Relaxed surfaces of AgLa4Te12 (Cm)

Miller indices refer to the conventional cell with roughly a = 8.7 Å, b = 8.7 Å, c = 14.2 Å, beta = 98.9°. A slab's termination, or an adsorbate's site, needn't be the most stable one. Unless it was free, the lattice is the bulk crystal's, which may come from another functional.

A (11-2) slab (3 Ag, 12 La and 36 Te atoms), relaxed in r2SCAN+rVV10 with the first 26 atoms held:
51
Lattice="6.3259 0 0 -1.5553 17.6355 0 0 0 31.4543" pbc="T T F"
Te 0.033 11.638 12.745
Te 1.599 4.004 12.8
Te 3.196 11.613 12.766
La 4.804 8.611 13.193
La 4.765 3.32 13.358
Ag 3.2 15.586 13.62
Te 1.627 7.887 13.718
Te 0.056 0.331 13.784
Te 3.14 0.335 13.783
Te 0.042 13.597 15.229
Te 4.779 5.994 15.27
Te 3.205 13.514 15.297
La 1.59 10.563 15.605
La 1.613 5.304 15.819
Te 0.066 2.269 16.183
Te 3.149 2.269 16.185
Te 4.767 9.892 16.205
Te 1.616 7.974 17.725
Te 0.05 15.607 17.67
Te 3.213 15.582 17.691
La 4.821 12.581 18.118
La 4.782 7.29 18.283
Ag 4.772 1.92 18.545
Te 1.644 11.857 18.643
Te 0.073 4.301 18.709
Te 3.157 4.305 18.708
Te 0.016 7.599 7.985
Te 3.219 7.651 8.022
La 4.781 4.701 8.593
Te 1.617 3.933 8.687
Te 4.771 2.02 10.348
Te 3.204 9.746 10.404
Te 0.03 9.752 10.407
La 1.611 6.653 10.741
La 1.607 1.436 10.894
Te -1.318 16.044 11.201
Te 1.409 16.034 11.198
Te 4.774 5.959 11.404
Te 0.146 17.414 19.911
Te 3.337 17.348 20.05
Te 4.795 9.962 20.219
La 1.613 14.472 20.455
La 1.629 9.321 20.968
Te 4.787 13.992 21.027
Te 0.088 6.213 21.122
Te 3.149 6.218 21.125
Te 1.626 12.243 22.765
La 4.793 11.523 22.949
Ag 4.78 7.231 23.072
Te 0.145 9.019 24.158
Te 3.13 9.033 24.185

A (111) slab (2 Ag, 8 La and 24 Te atoms), relaxed in r2SCAN+rVV10 with the first 11 atoms held:
34
Lattice="6.3259 0 0 -1.6061 15.8466 0 0 0 25.9476" pbc="T T F"
Te -0.024 13.996 10.998
Ag 3.149 7.886 11.131
Te 4.733 0.26 12.238
La 1.556 1.061 12.646
Te -0.001 4.117 12.615
Te 3.163 4.088 12.599
La -0.01 11.65 13.301
Te 1.534 8.595 13.414
Te 4.776 8.593 13.41
Te 3.156 12.412 13.746
Te 0.004 14.543 14.951
Te 1.555 11.936 7.839
Te 4.753 11.926 7.853
La -0.004 14.874 8.061
Te 3.164 15.655 8.107
Te 1.622 1.895 9.497
Te 3.483 5.668 9.589
Te -0.12 5.433 9.724
La 4.781 2.513 9.962
La 3.147 13.241 10.503
Te 1.525 10.193 10.635
Te 4.789 10.193 10.636
Ag 3.234 5.339 15.11
Te 0.003 2.617 15.232
Te 3.125 2.543 15.295
La 3.18 15.32 15.431
La 3.157 10.23 16.027
Te 1.547 7.277 16.155
Te 4.805 7.309 16.194
Te -0.005 10.897 16.477
Te 3.152 12.966 17.884
La -0.014 13.762 17.909
Te 0.033 0.845 18.046
Te 3.15 0.9 17.996

A (11-1) slab (2 Ag, 8 La and 24 Te atoms), relaxed in r2SCAN+rVV10 with the first 17 atoms held:
34
Lattice="6.3259 0 0 -1.5722 14.5262 0 0 0 25.9605" pbc="T T F"
Ag 3.183 9.973 10.587
La 1.573 4.574 10.751
Te 4.75 3.739 11.088
Te 0.025 7.557 11.426
Te 3.188 7.455 11.461
Te 1.568 12.16 11.549
Te 4.809 12.157 11.548
Te 1.599 1.419 11.868
La 4.765 0.587 12.161
La 4.804 5.621 13.799
Te 1.627 4.761 14.048
Te 0.033 8.619 14.405
Te 3.196 8.589 14.416
Te 1.577 13.166 14.464
Te 4.819 13.167 14.463
Te 4.779 2.454 14.866
La 1.613 1.619 15.149
Te 1.587 2.689 7.917
La 4.749 3.454 8.046
Te -0.022 6.426 8.442
Te 3.193 6.403 8.416
Te 1.397 11.217 8.51
Te 4.964 11.223 8.489
Te 4.755 0.355 8.889
La 0.02 14.171 9.213
La 1.627 6.557 16.68
Ag 3.226 12.34 16.836
Te 4.779 5.895 17.056
Te 2.979 9.675 17.405
Te 0.251 9.396 17.459
Te -1.488 14.498 17.749
Te 1.584 14.503 17.768
La 4.776 2.82 17.926
Te 1.613 3.562 17.989

A (312) slab (5 Ag, 20 La and 60 Te atoms), relaxed in r2SCAN+rVV10 with the first 34 atoms held:
85
Lattice="14.1299 0 0 2.1055 15.788 0 0 0 29.1648" pbc="T T F"
La 10.593 3.583 12.307
Ag 12.001 8.758 12.622
Te 2.106 11.656 12.612
Te 9.171 11.684 12.597
Te 3.525 2.818 12.746
Te 8.439 15.772 12.712
Te 2.8 6.913 12.917
Te 9.828 6.875 12.859
La 15.539 14.974 13.127
La 0.697 4.281 13.537
Te 13.407 12.383 13.828
Te 6.342 12.477 13.775
Te 10.613 0.69 13.956
Te 7.765 3.511 13.968
Te 7.071 7.558 14.06
Te 14.172 7.592 14.121
La 5.619 15.717 14.425
La 4.937 4.981 14.77
Ag 6.344 10.156 15.085
Te 3.514 13.082 15.06
Te 10.579 13.054 15.075
Te 0.677 1.382 15.175
Te 11.998 4.216 15.209
Te 4.172 8.273 15.322
Te 11.273 8.31 15.38
La 7.777 0.584 15.59
La 9.17 5.679 16
Te 14.816 13.875 16.238
Te 7.751 13.781 16.291
Te 4.956 2.088 16.419
Te 2.109 4.909 16.431
Te 1.414 8.956 16.523
Te 8.516 8.99 16.584
La 11.987 1.327 16.888
Te 2.786 15.66 7.81
Te 0.515 3.762 7.968
Te 3.852 9.971 8.83
La 12.295 1.454 8.909
Te 5.096 0.573 8.985
Te 4.317 4.774 9.237
Te 11.271 4.765 9.322
La 2.691 13.021 9.579
La 2.324 1.925 9.82
Te 9.274 1.372 10.182
Te 1.473 5.403 10.192
Te 7.831 10.689 10.224
Te 14.073 14.368 10.295
Te 8.47 5.423 10.361
Ag 2.43 8.212 10.444
Te 14.773 10.482 10.363
La 7.027 13.788 10.769
La 6.416 2.757 11.009
Te 12.029 11.049 11.136
Te 5.074 10.974 11.213
Te 12.775 6.098 11.285
Te 5.649 6.061 11.4
Te 13.532 2.11 11.622
Te 4.234 15 11.561
La 11.376 14.339 12.013
Ag 12.858 11.809 16.613
La 13.315 6.333 17.174
Te 9.045 2.772 17.53
Te 6.353 5.691 17.605
Te 4.882 14.627 17.742
Te 11.915 14.57 17.88
Te 5.427 9.732 18.012
La 2.034 2.141 18.146
Te 12.695 9.59 18.144
La 3.536 6.893 18.352
Te 9.947 10.186 18.839
Ag 8.13 12.474 18.754
Te 2.098 15.29 18.813
Te 10.594 6.289 18.853
Te 13.309 3.538 19.002
Te 2.676 9.975 18.955
Te 9.094 15.279 18.969
La 6.132 2.964 19.342
La 7.873 7.633 19.617
Te 4.122 0.115 19.908
Te 11.302 0.126 19.854
Te 3.364 4.332 20.156
La 10.278 3.421 20.257
Te 6.748 10.696 20.37
Te 7.937 1.131 21.202
Te 7.771 5.013 21.376

A (132) slab (4 Ag, 16 La and 48 Te atoms), relaxed in r2SCAN+rVV10 with the first 27 atoms held:
68
Lattice="14.1602 0 0 -4.9709 15.1322 0 0 0 26.9437" pbc="T T F"
Te 13.449 0.207 11.431
Te 5.65 12.535 11.663
La 6.416 1.021 11.799
Te -2.078 8.481 12.142
Te 4.968 8.514 12.079
Te 4.25 3.59 12.195
Te 11.33 3.687 12.24
La 2.825 11.139 12.578
Te -1.418 14.764 12.674
Te 9.911 11.938 12.949
La 10.586 0.444 13.059
Ag 4.244 6.009 13.314
Te 2.068 7.904 13.394
Te 1.42 3.093 13.523
Te 8.5 3.123 13.536
Te 9.183 7.875 13.459
La 7.077 10.546 13.857
Te 2.818 14.152 13.995
Te -0.01 11.347 14.228
La -4.215 14.966 14.363
Te -0.691 7.326 14.644
Te 6.423 7.293 14.707
Te 12.751 2.402 14.76
Te 5.67 2.5 14.805
La -2.834 9.951 15.142
Te 7.083 13.576 15.239
Te 4.252 10.751 15.513
Te 6.995 14.392 7.731
Te 6.151 10.529 8.134
La 4.332 13.026 8.932
Te -2.841 13.753 9.064
La 11.92 1.908 9.314
Te 2.81 4.271 9.381
Te 10.481 9.907 9.386
Te 3.865 9.642 9.529
Te 9.826 4.65 9.855
La 8.487 12.423 9.921
Te 0.129 4.138 10.072
Te 9.136 0.842 10.167
Ag 10.17 7.287 10.341
Te 1.399 13.124 10.303
La 2.018 1.42 10.592
Te 7.219 4.235 10.934
Te 1 8.978 10.932
Te 7.9 9.057 10.856
La -1.468 11.816 11.217
Ag 11.79 4.984 14.824
La 0.008 14.289 15.742
Te 9.883 1.822 16.138
Te 2.879 1.973 16.074
Te 10.453 6.926 16.11
Te 3.428 6.711 16.276
La 1.48 9.587 16.356
Te -2.863 12.931 16.61
Ag 7.545 3.596 16.75
Te 8.568 10.129 16.76
La 4.164 13.649 17.005
Te 0.912 6.61 17.493
Te -0.036 1.143 17.584
La 5.829 9.017 17.642
Te 7.569 6.157 17.68
Te 7.01 1.074 17.831
Te 1.41 12.267 17.923
La 8.38 13.083 17.967
Te 4.274 0.747 18.43
Te 11.507 0.788 18.475
Te 5.04 6.054 18.775
Te 5.737 11.784 19.167

A (312) slab (5 Ag, 20 La and 60 Te atoms), relaxed in r2SCAN+rVV10 with the first 43 atoms held:
85
Lattice="14.1299 0 0 2.1055 15.788 0 0 0 30.2843" pbc="T T F"
La 10.593 3.583 12.307
Ag 12.001 8.758 12.622
Te 2.106 11.656 12.612
Te 9.171 11.684 12.597
Te 3.525 2.818 12.746
Te 8.439 15.772 12.712
Te 2.8 6.913 12.917
Te 9.828 6.875 12.859
La 15.539 14.974 13.127
La 0.697 4.281 13.537
Te 13.407 12.383 13.828
Te 6.342 12.477 13.775
Te 10.613 0.69 13.956
Te 7.765 3.511 13.968
Te 7.071 7.558 14.06
Te 14.172 7.592 14.121
La 5.619 15.717 14.425
La 4.937 4.981 14.77
Ag 6.344 10.156 15.085
Te 3.514 13.082 15.06
Te 10.579 13.054 15.075
Te 0.677 1.382 15.175
Te 11.998 4.216 15.209
Te 4.172 8.273 15.322
Te 11.273 8.31 15.38
La 7.777 0.584 15.59
La 9.17 5.679 16
Te 14.816 13.875 16.238
Te 7.751 13.781 16.291
Te 4.956 2.088 16.419
Te 2.109 4.909 16.431
Te 1.414 8.956 16.523
Te 8.516 8.99 16.584
La 11.987 1.327 16.888
La 13.41 6.378 17.233
Ag 14.818 11.553 17.548
Te 4.923 14.452 17.538
Te 11.987 14.48 17.523
Te 9.15 2.78 17.638
Te 6.342 5.614 17.672
Te 5.616 9.708 17.843
Te 12.645 9.671 17.785
La 2.12 1.982 18.053
Te 2.793 15.656 7.814
Te 0.53 3.748 7.952
Te 3.74 9.97 8.8
La 12.294 1.446 8.91
Te 5.1 0.519 8.995
Te 4.288 4.769 9.229
Te 11.239 4.736 9.305
La 2.69 13.019 9.594
La 2.323 1.919 9.817
Te 9.273 1.348 10.185
Te 1.457 5.384 10.166
Te 8.426 5.346 10.277
Te 14.746 10.477 10.307
Te 14.069 14.373 10.302
Ag 2.352 8.21 10.471
La 7.013 13.776 10.79
La 6.424 2.75 11.003
Te 5.134 11.018 10.952
Te 12.037 11.084 11.229
Te 12.736 6.086 11.273
Te 5.661 6.034 11.374
Te 13.537 2.105 11.619
Te 4.244 15.01 11.571
La 11.364 14.348 12.02
La 3.571 6.914 18.35
Te 2.246 15.128 18.678
Te 9.223 15.098 18.713
Te 10.669 6.309 18.846
Te 9.943 10.213 18.788
Te 13.428 3.511 18.935
Ag 8.155 12.455 18.851
Te 2.745 10.049 18.973
La 6.255 2.876 19.394
La 7.928 7.589 19.624
Te 11.31 0.182 19.893
Te 4.283 0.102 20.069
Te 3.405 4.266 20.052
La 10.473 3.445 20.3
Te 6.747 10.63 20.362
Te 8.422 0.76 21.15
Te 7.896 4.959 21.383
Te 5.775 1.341 22.147

A (31-2) slab (4 Ag, 16 La and 48 Te atoms), relaxed in r2SCAN+rVV10 with the first 29 atoms held:
68
Lattice="14.1299 0 0 -3.5283 14.1787 0 0 0 29.0191" pbc="T T F"
Te -1.389 12.819 12.137
Te 9.181 1.011 12.746
Te 7.011 4.557 12.903
La 2.12 1.866 12.961
Te -0.017 4.543 12.971
La 9.905 11.607 13.238
Te -2.12 8.904 13.314
Te 4.945 8.872 13.305
Te 2.805 12.469 13.494
Ag 9.184 6.075 14.041
Te 13.422 0.66 14.106
Te 4.254 4.213 14.241
La 6.353 1.513 14.331
Te 11.355 4.195 14.309
Te 2.117 8.55 14.685
Te 9.182 8.655 14.712
La -0.015 11.239 14.688
Te 7.085 12.112 14.879
Te 3.525 0.305 15.488
Te 1.355 3.851 15.646
La 10.593 1.16 15.703
Te 8.456 3.836 15.714
Te -0.711 8.166 16.048
La 4.249 10.901 15.981
Te 6.354 8.197 16.056
Te -2.851 11.763 16.237
Ag 3.528 5.369 16.784
Te 4.237 14.133 16.849
Te 12.728 3.507 16.984
Te 1.79 10.835 7.904
Te -0.719 10.459 8.905
Te 4.339 13.536 9.355
La -2.948 12.934 9.514
Te 0.75 1.783 9.947
Te 12.282 5.017 9.879
La 7.675 2.263 10.431
Te 10.35 9.741 10.514
La 1.522 12.428 10.596
Te 3.469 9.562 10.733
Te 8.375 13.238 10.695
Te 9.819 4.812 11.204
Te 4.893 1.461 11.329
Ag -0.94 7.008 11.524
La 12.133 2.182 11.595
Te 7.826 9.37 11.671
Te 2.69 4.818 11.817
Te 0.815 9.256 11.922
La 5.634 11.991 11.892
Te 5.85 3.522 16.957
La 0.745 0.785 17.167
Te 3.374 7.99 17.343
La 8.316 10.611 17.339
Te 10.46 8.001 17.618
Te 1.499 11.489 17.561
Te 8.577 13.724 18.13
La 4.882 0.51 18.339
Te 2.704 3.115 18.419
Te 9.631 3.042 18.598
La -1.251 10.434 18.584
Te 0.691 7.723 18.728
Te 5.691 10.873 19.035
Ag -0.739 5.351 19.153
La 5.885 13.938 19.531
Te -1.273 13.444 19.652
Te -0.363 2.708 19.838
Te 11.978 7.611 20.04
Te 7.378 2.135 20.233
Te 11.191 2.305 20.941

A (134) slab (5 Ag, 20 La and 60 Te atoms), relaxed in r2SCAN+rVV10 with the first 42 atoms held:
85
Lattice="14.1602 0 0 6.3482 18.2434 0 0 0 29.2668" pbc="T T F"
Te 16.206 15.646 12.02
La 10.615 0.737 12.146
Te 9.16 15.6 12.074
Te 2.107 5.091 12.226
Te 3.54 1.4 12.726
La 9.234 5.768 12.808
Te 9.898 9.133 12.918
Te 16.978 9.158 12.939
Te 6.4 14.691 13.108
Te 13.446 14.741 13.057
La 7.054 18.052 13.207
Te 6.372 4.189 13.257
Ag 12.722 11.99 13.537
Te 7.78 0.473 13.787
La 13.404 4.86 13.855
Te 7.069 8.122 13.91
Te 14.148 8.203 13.981
Te 10.546 13.786 14.147
Te 17.661 13.739 14.201
La 11.303 17.12 14.273
Te 10.608 3.23 14.353
La 3.575 3.908 14.935
Te 18.389 17.783 14.853
Te 4.239 7.273 15.045
Te 11.318 7.297 15.066
Te 14.901 12.831 15.235
Te 7.787 12.88 15.183
La 15.555 16.191 15.334
Te 14.872 2.328 15.384
Ag 7.062 10.13 15.664
Te 8.468 16.856 15.914
La 7.745 2.999 15.982
Te 15.57 6.261 16.037
Te 8.489 6.342 16.108
Te 4.887 11.925 16.274
Te 12.001 11.879 16.328
La 5.644 15.259 16.399
Te 4.948 1.369 16.48
Te 12.73 15.922 16.98
La 12.075 2.047 17.062
Te 5.659 5.436 17.193
Te 12.739 5.412 17.172
Te 14.541 1.785 7.581
Te 4.747 1.685 8.364
Te 14.745 5.353 8.392
Te 7.497 17.743 8.906
Te 11.22 0.267 8.98
La 12.203 3.578 9.254
Te 5.071 4.279 9.337
La 2.138 2.899 9.914
Te 14.695 17.596 9.865
Te 3.584 9.025 10.223
Ag 9.806 18.102 10.272
Te 9.232 3.362 10.486
Te 19.064 16.789 10.592
La 14.831 7.447 10.725
Te 12.124 16.648 10.877
La 6.475 1.754 11.102
Te 12.002 6.071 11.207
Ag 18.439 14.119 11.438
Te 13.543 2.313 11.725
La 4.822 6.596 11.927
Te 12.871 9.815 11.972
Ag 14.816 8.905 16.776
Te 16.406 11.175 17.254
Te 9.142 0.489 17.394
La 9.94 14.489 17.385
Te 8.859 11.398 17.47
Te 17.04 14.987 17.968
La 2.097 0.984 18.128
Te 9.915 4.664 18.065
Te 2.879 4.401 18.306
Te 13.212 10.428 18.486
La 14.311 13.571 18.469
Te 19.764 17.655 18.617
La 6.276 0.014 19.191
Te 7.089 3.404 19.357
Te 14.058 3.391 19.568
Te 9.868 16.685 19.66
La 16.806 17.537 19.899
Te 11.373 2.511 20.317
Te 4.12 2.683 20.292
Te 14.248 15.834 20.711
Te 1.451 1.684 21.174
Te 8.3 1.669 21.171

A (31-1) slab (4 Ag, 16 La and 48 Te atoms), relaxed in r2SCAN+rVV10 with the first 29 atoms held:
68
Lattice="14.1299 0 0 4.9451 13.7488 0 0 0 26.4886" pbc="T T F"
La 14.115 11.6 11.065
Te 7.085 12.494 11.078
Te 9.181 1.19 11.201
La 2.12 2.071 11.242
Ag 9.184 6.41 11.461
Te 16.247 8.964 11.598
Te 9.182 9.072 11.604
Te 4.254 4.626 12.028
Te 11.355 4.621 12.098
La 4.249 11.526 12.398
Te 11.279 12.422 12.478
Te 13.422 1.117 12.604
La 6.353 1.998 12.655
Te 6.354 8.892 13.012
Te 13.419 8.86 13.01
Te 8.456 4.55 13.546
Te 15.485 4.551 13.477
La 8.458 11.455 13.893
Te 15.558 12.349 13.906
Te 3.525 1.045 14.03
La 10.593 1.926 14.07
Ag 3.528 6.265 14.289
Te 10.59 8.82 14.426
Te 3.525 8.927 14.432
Te 5.699 4.477 14.927
Te 12.728 4.481 14.857
La 12.722 11.381 15.227
Te 5.622 12.277 15.306
Te 7.765 0.972 15.433
Te 12.678 4.608 8.001
Te 5.789 4.799 8.074
Te 12.658 12.643 8.173
Te 0.778 1.415 8.323
Te 7.557 9.504 8.483
La 5.521 12.106 8.453
La 7.619 1.984 8.635
Te 9.99 4.565 8.807
Te 14.659 9.253 8.861
Te 3.096 4.619 9.158
Te 16.868 12.555 9.618
Ag 15.835 6.909 9.66
La 10.04 11.712 9.694
Te 4.892 1.204 9.845
Te 5.119 9.161 9.807
La 12.127 2.073 9.876
Te 12.064 9.016 9.978
Te 7.125 4.677 10.581
Te 14.176 4.751 10.672
La 0.779 1.859 15.581
Te 14.73 8.738 15.69
Te 7.654 8.723 15.77
Te 2.887 4.483 16.725
La 16.847 11.388 16.668
Te 9.976 12.265 16.652
La 4.851 1.77 16.794
Te 9.771 4.249 16.822
Ag 13.187 6.562 16.774
Te 12.105 0.908 16.896
Te 11.69 8.808 17.28
Te 14.381 4.275 17.706
Te 4.942 8.969 17.792
La 7.242 11.44 17.833
La 9.326 1.318 18.08
Te 7.317 3.929 18.088
Te 14.051 11.996 18.17
Te 2.242 0.79 18.347
Te 9.047 8.607 18.327
Te 16.417 8.903 18.561
